Relaxed structures from a DFT study of the aqueous equilibrium [Zr(OH)4(H2O)2] + C10H16N2O8 ⇌ [Zr(C10H12N2O8)(H2O)2] + 4 H2O; ligand, in any protonation state: ethylenediaminetetraacetate

They can include metastable forms and fragments. Learned potentials proposed many of the starting structures.

A dissolved species (10 C, 16 H, 2 N, 10 O and 1 Zr atoms, singlet), relaxed in B3LYP-D4 in a continuum of water:
39
pbc="F F F"
Zr 0.35 -0.308 1.079
O -0.423 1.236 2.353
C -0.915 2.373 1.967
O -1.184 3.301 2.728
C -1.096 2.509 0.461
N -1.169 1.174 -0.169
C -2.535 0.613 -0.016
C -2.527 -0.896 0.154
O -1.405 -1.383 0.592
O -3.528 -1.572 -0.063
C -0.777 1.234 -1.604
C -0.409 -0.14 -2.123
N 0.689 -0.741 -1.317
C 0.743 -2.207 -1.497
C 1.425 -2.86 -0.303
O 1.414 -2.149 0.783
O 1.904 -3.99 -0.381
C 1.999 -0.138 -1.672
C 2.319 1.085 -0.829
O 1.695 1.131 0.31
O 3.142 1.919 -1.194
H -1.979 3.122 0.227
H -0.209 3.037 0.084
H -2.993 1.011 0.902
H -3.181 0.905 -0.857
H 0.064 1.931 -1.701
H -1.603 1.646 -2.205
H -1.271 -0.816 -2.084
H -0.106 -0.067 -3.179
H 1.245 -2.487 -2.435
H -0.282 -2.603 -1.53
H 2.047 0.105 -2.744
H 2.802 -0.86 -1.461
O 2.06 -0.135 2.644
O -0.213 -1.481 3.007
H 2.82 0.386 2.333
H 2.425 -0.963 2.997
H -1.05 -1.968 2.922
H -0.288 -0.958 3.822

A dissolved species (10 C, 14 H, 2 N, 9 O and 1 Zr atoms, singlet), relaxed in B3LYP-D4 in a continuum of water:
36
pbc="F F F"
Zr -0.222 -0.632 -1.178
O 0.932 0.429 -2.625
C 1.508 1.581 -2.435
O 2.041 2.235 -3.326
C 1.429 2.102 -1.005
N 1.231 0.98 -0.061
C 2.527 0.296 0.197
C 2.39 -1.213 0.293
O 1.302 -1.693 -0.248
O 3.264 -1.909 0.793
C 0.605 1.436 1.212
C -0.005 0.267 1.956
N -1.031 -0.414 1.115
C -1.311 -1.783 1.602
C -1.868 -2.642 0.474
O -1.549 -2.241 -0.724
O -2.525 -3.653 0.704
C -2.289 0.377 1.062
C -2.371 1.28 -0.157
O -1.569 0.945 -1.132
O -3.167 2.207 -0.22
H 2.32 2.697 -0.756
H 0.553 2.767 -0.96
H 3.013 0.695 1.099
H 3.21 0.474 -0.647
H 1.357 1.931 1.847
H -0.156 2.188 0.969
H -0.459 0.618 2.895
H 0.761 -0.471 2.224
H -1.993 -1.78 2.465
H -0.367 -2.251 1.917
H -2.428 0.964 1.982
H -3.149 -0.305 0.978
O -0.599 -1.653 -3.111
H -0.219 -1.395 -3.966
H -1.162 -2.435 -3.234

A dissolved species (10 C, 16 H, 2 N, 10 O and 1 Zr atoms, singlet), relaxed in B3LYP-D4 in a continuum of water:
39
pbc="F F F"
Zr 0.224 0.083 -1.141
O -1.856 -0.181 -0.838
C -2.626 0.486 -0.034
O -3.84 0.315 0.055
C -1.918 1.565 0.765
N -0.456 1.321 0.871
C 0.27 2.608 0.848
C 0.388 3.116 -0.583
O 0.282 2.195 -1.495
O 0.608 4.3 -0.825
C -0.139 0.533 2.093
C -0.503 -0.926 1.903
N 0.198 -1.51 0.725
C -0.479 -2.736 0.251
C -0.181 -2.977 -1.223
O 0.2 -1.924 -1.882
O -0.335 -4.086 -1.729
C 1.618 -1.805 1.046
C 2.52 -0.612 0.783
O 2.048 0.234 -0.083
O 3.621 -0.505 1.316
H -2.375 1.676 1.759
H -2.094 2.503 0.217
H 1.295 2.45 1.214
H -0.208 3.362 1.491
H 0.93 0.65 2.31
H -0.687 0.938 2.958
H -0.246 -1.492 2.813
H -1.582 -1.042 1.749
H -1.567 -2.599 0.333
H -0.204 -3.615 0.852
H 1.983 -2.605 0.385
H 1.727 -2.156 2.082
O 1.944 0.138 -2.703
O -0.66 0.327 -3.286
H -1.017 1.21 -3.477
H 2.758 0.588 -2.422
H 1.728 0.476 -3.587
H -1.367 -0.301 -3.512

A dissolved species (10 C, 16 H, 2 N, 10 O and 1 Zr atoms, singlet), relaxed in B3LYP-D4 in a continuum of water:
39
pbc="F F F"
Zr -0.587 -0.936 -0.363
O -2.657 -0.426 -0.178
C -3.132 0.754 0.089
O -4.325 1.043 0.03
C -2.083 1.8 0.441
N -0.84 1.149 0.906
C -0.973 0.762 2.334
C -0.196 -0.502 2.657
O 0.045 -1.26 1.63
O 0.123 -0.785 3.809
C 0.345 2.03 0.703
C 1.633 1.231 0.71
N 1.606 0.172 -0.336
C 1.823 0.754 -1.685
C 0.521 1.127 -2.369
O -0.523 0.506 -1.912
O 0.493 1.917 -3.31
C 2.612 -0.879 -0.075
C 2.211 -2.172 -0.773
O 0.944 -2.271 -1.045
O 3.036 -3.052 -1.012
H -1.873 2.357 -0.484
H -2.476 2.511 1.182
H -2.026 0.527 2.55
H -0.674 1.585 2.999
H 0.218 2.557 -0.251
H 0.383 2.799 1.491
H 1.796 0.751 1.682
H 2.485 1.908 0.541
H 2.297 0.005 -2.336
H 2.499 1.621 -1.639
H 3.622 -0.567 -0.382
H 2.637 -1.096 1.003
O -1.51 -2.943 0.356
O -1.562 -2.055 -2.169
H -1.004 -3.421 1.034
H -2.227 -1.539 -2.656
H -0.931 -2.374 -2.836
H -1.73 -3.588 -0.336

A dissolved species with 12 outer waters (10 C, 40 H, 2 N, 22 O and 1 Zr atoms, singlet), relaxed in B3LYP-D4 in a continuum of water:
75
pbc="F F F"
Zr -0.399 -0.253 -0.27
O -1.444 1.213 0.939
C -2.134 2.219 0.501
O -2.59 3.105 1.226
C -2.314 2.263 -1.005
N -2.165 0.907 -1.569
C -3.419 0.136 -1.37
C -3.145 -1.34 -1.158
O -1.966 -1.609 -0.704
O -4.009 -2.197 -1.362
C -1.801 0.959 -3.01
C -1.253 -0.373 -3.478
N -0.077 -0.791 -2.666
C 0.148 -2.248 -2.765
C 0.91 -2.742 -1.549
O 0.932 -1.923 -0.545
O 1.436 -3.856 -1.527
C 1.142 -0.059 -3.086
C 1.292 1.263 -2.361
O 0.68 1.333 -1.221
O 1.993 2.162 -2.828
H -3.28 2.717 -1.27
H -1.515 2.908 -1.398
H -3.922 0.48 -0.454
H -4.118 0.289 -2.206
H -1.067 1.761 -3.149
H -2.684 1.224 -3.613
H -2.016 -1.156 -3.406
H -0.971 -0.302 -4.541
H 0.678 -2.523 -3.69
H -0.821 -2.767 -2.765
H 1.163 0.091 -4.175
H 2.033 -0.645 -2.814
O 1.276 0.295 1.155
O -0.704 -1.464 1.653
H 2.088 0.786 0.828
H 1.621 -0.447 1.707
H -0.997 -2.413 1.551
H -1.235 -1.038 2.378
O 3.581 1.468 0.593
H 3.536 2.277 0.024
H 3.749 1.804 1.506
O 3.684 2.527 3.143
H 3.941 1.922 3.855
H 2.702 2.59 3.198
O 0.959 2.584 2.821
H 0.095 2.805 3.247
H 0.842 1.716 2.387
O -2.785 -4.738 -0.837
H -2.178 -4.532 -0.094
H -3.226 -3.884 -1.029
O -1.503 3.344 3.746
H -1.961 3.223 2.879
H -1.94 2.722 4.347
O 1.866 -1.989 2.574
H 2.108 -1.946 3.511
H 0.886 -1.968 2.55
O 1.559 -4.523 1.206
H 1.838 -3.705 1.667
H 1.65 -4.312 0.25
O 0.763 3.796 0.294
H 0.844 3.459 1.215
H 0.644 2.984 -0.238
O -1.132 -4.091 1.374
H -1.486 -4.532 2.162
H -0.17 -4.342 1.339
O 3.253 3.748 -0.922
H 2.869 3.271 -1.691
H 2.448 3.971 -0.401
O 3.798 -1.147 -0.434
H 2.856 -1.387 -0.385
H 3.825 -0.231 -0.087
O -2.003 0.076 3.405
H -1.42 0.332 4.136
H -1.84 0.744 2.705

A dissolved species with 12 outer waters (10 C, 40 H, 2 N, 22 O and 1 Zr atoms, singlet), relaxed in B3LYP-D4 in a continuum of water:
75
pbc="F F F"
Zr 0.264 -0.113 -0.455
O -0.386 1.366 0.978
C -0.906 2.511 0.725
O -1.173 3.343 1.608
C -1.153 2.807 -0.744
N -1.273 1.541 -1.496
C -2.641 0.991 -1.34
C -2.653 -0.524 -1.376
O -1.54 -1.09 -1.054
O -3.688 -1.142 -1.646
C -0.94 1.732 -2.935
C -0.598 0.415 -3.604
N 0.545 -0.25 -2.923
C 0.636 -1.681 -3.286
C 1.415 -2.416 -2.205
O 1.268 -1.93 -1.021
O 2.115 -3.406 -2.45
C 1.823 0.43 -3.254
C 2.196 1.503 -2.25
O 1.585 1.436 -1.117
O 3.065 2.339 -2.517
H -2.037 3.449 -0.874
H -0.276 3.363 -1.106
H -3.034 1.26 -0.348
H -3.328 1.406 -2.092
H -0.098 2.431 -3.001
H -1.787 2.201 -3.459
H -1.453 -0.271 -3.591
H -0.352 0.599 -4.662
H 1.09 -1.826 -4.277
H -0.375 -2.113 -3.301
H 1.799 0.848 -4.272
H 2.647 -0.298 -3.223
O 2.074 -0.171 0.906
O -0.292 -1.372 1.295
H 2.895 -0.137 0.331
H 2.189 -1.023 1.396
H -1.195 -1.785 1.351
H -0.084 -1.062 2.231
O -2.411 5.759 1.013
H -1.797 6.446 1.313
H -1.949 4.911 1.21
O 5.565 1.894 -1.257
H 4.72 2.197 -1.651
H 5.696 2.462 -0.482
O 0.108 -0.618 3.775
H -0.318 0.263 3.868
H 1.067 -0.512 3.974
O -3.45 0.261 2.321
H -3.16 -0.656 2.125
H -2.742 0.667 2.864
O -2.721 -2.395 1.72
H -3.135 -2.894 0.967
H -2.734 -2.996 2.48
O -3.823 -3.588 -0.451
H -3.759 -2.77 -1.004
H -3.207 -4.217 -0.858
O 4.062 -3.232 -0.325
H 3.41 -3.418 -1.037
H 4.69 -3.97 -0.346
O 2.869 -0.69 4.135
H 3.001 -1.398 3.47
H 3.139 -1.081 4.98
O 4.123 -0.414 -0.721
H 4.494 -1.305 -0.589
H 4.847 0.24 -0.818
O -1.477 1.662 3.821
H -1.772 2.119 4.623
H -1.301 2.366 3.155
O 2.786 -2.556 2.032
H 3.264 -2.874 1.226
H 2.05 -3.175 2.156
O -5.836 0.212 3.668
H -5.683 -0.275 4.491
H -4.959 0.213 3.21
